Relaxed surfaces of MgTeO4 (P21/c)

Miller indices refer to the conventional cell with roughly a = 6.2 Å, b = 4.7 Å, c = 5.6 Å, beta = 123.9°. A slab's termination, or an adsorbate's site, needn't be the most stable one. Unless it was free, the lattice is the bulk crystal's, which may come from another functional.

A (011) slab (8 Mg, 32 O and 8 Te atoms), relaxed in r2SCAN:
48
Lattice="6.1692 0 0 3.0663 6.5857 0 0 0 26.8445" pbc="T T F"
O 6.064 6.349 7.091
O 0.184 0.136 7.231
Mg 4.635 0.029 8.233
O 4.493 2.16 8.217
Te 1.655 0.01 8.303
O 1.657 2.055 8.302
O 7.902 4.509 8.277
Te 3.091 3.303 8.629
Mg 6.202 3.334 8.602
O 4.541 4.584 8.58
O 2.963 0.065 9.661
O 0.089 0.151 9.752
O 3.043 3.192 10.513
O 6.334 3.371 10.605
O 7.797 5.291 11.645
Mg 3.105 0.053 11.69
Te 6.192 0.053 11.662
O 4.783 1.265 11.734
O 4.497 5.43 11.792
O 1.482 1.384 11.908
Te 7.697 3.341 11.875
Mg 4.647 3.357 11.875
O 2.964 3.327 13.035
O 6.259 3.482 13.157
O 9.183 6.523 13.688
O 3.242 0.092 13.81
O 4.724 2.035 14.937
Mg 1.558 0.062 14.97
Te 4.678 0.079 14.97
O 1.423 2.154 15.111
O 4.775 4.575 15.053
Mg 3.101 3.367 15.155
Te 6.183 3.367 15.182
O 7.644 4.715 15.2
O 6.041 0.049 16.24
O 3.163 0.227 16.331
O 6.117 3.268 17.092
O 3.243 3.354 17.184
Te 3.115 0.116 18.215
Mg 6.173 0.085 18.243
O 4.731 5.421 18.265
O 4.548 1.365 18.542
Te 4.55 3.409 18.542
O 1.713 1.259 18.627
Mg 7.74 3.391 18.612
O 7.539 5.497 18.567
O 6.022 3.284 19.613
O 3.208 3.656 19.753

A (001) slab (6 Mg, 24 O and 6 Te atoms), relaxed in r2SCAN:
36
Lattice="4.6747 0 0 0 6.1692 0 0 0 27.6609" pbc="T T F"
O 0.537 1.332 6.986
O 0.929 4.711 7.13
Mg 0.138 3.053 8.014
Te 0.104 6.069 8.042
O 3.656 4.752 8.765
O 3.633 1.432 8.873
O 1.513 2.905 9.48
O 1.293 0.055 9.554
Te 2.393 1.515 10.353
Mg 2.352 4.596 10.351
O 3.202 0.091 11.228
O 3.398 2.985 11.195
O 1.071 1.594 11.831
O 0.864 4.456 11.794
Te 0.039 3.048 12.671
Mg 0.035 6.134 12.669
O 3.874 1.643 13.538
O 3.688 4.506 13.52
O 1.35 3.123 14.141
O 1.536 5.986 14.123
Mg 2.373 1.495 14.992
Te 2.376 4.581 14.99
O 3.408 6.036 15.83
O 3.201 3.173 15.867
O 0.865 1.369 16.433
O 1.061 4.644 16.466
Mg 0.014 3.033 17.31
Te 0.055 6.114 17.308
O 3.63 1.405 18.107
O 3.851 4.724 18.181
O 1.295 0.028 18.788
O 1.318 2.877 18.896
Te 2.442 1.56 19.618
Mg 2.475 4.576 19.647
O 3.267 2.918 20.531
O 2.874 0.128 20.675
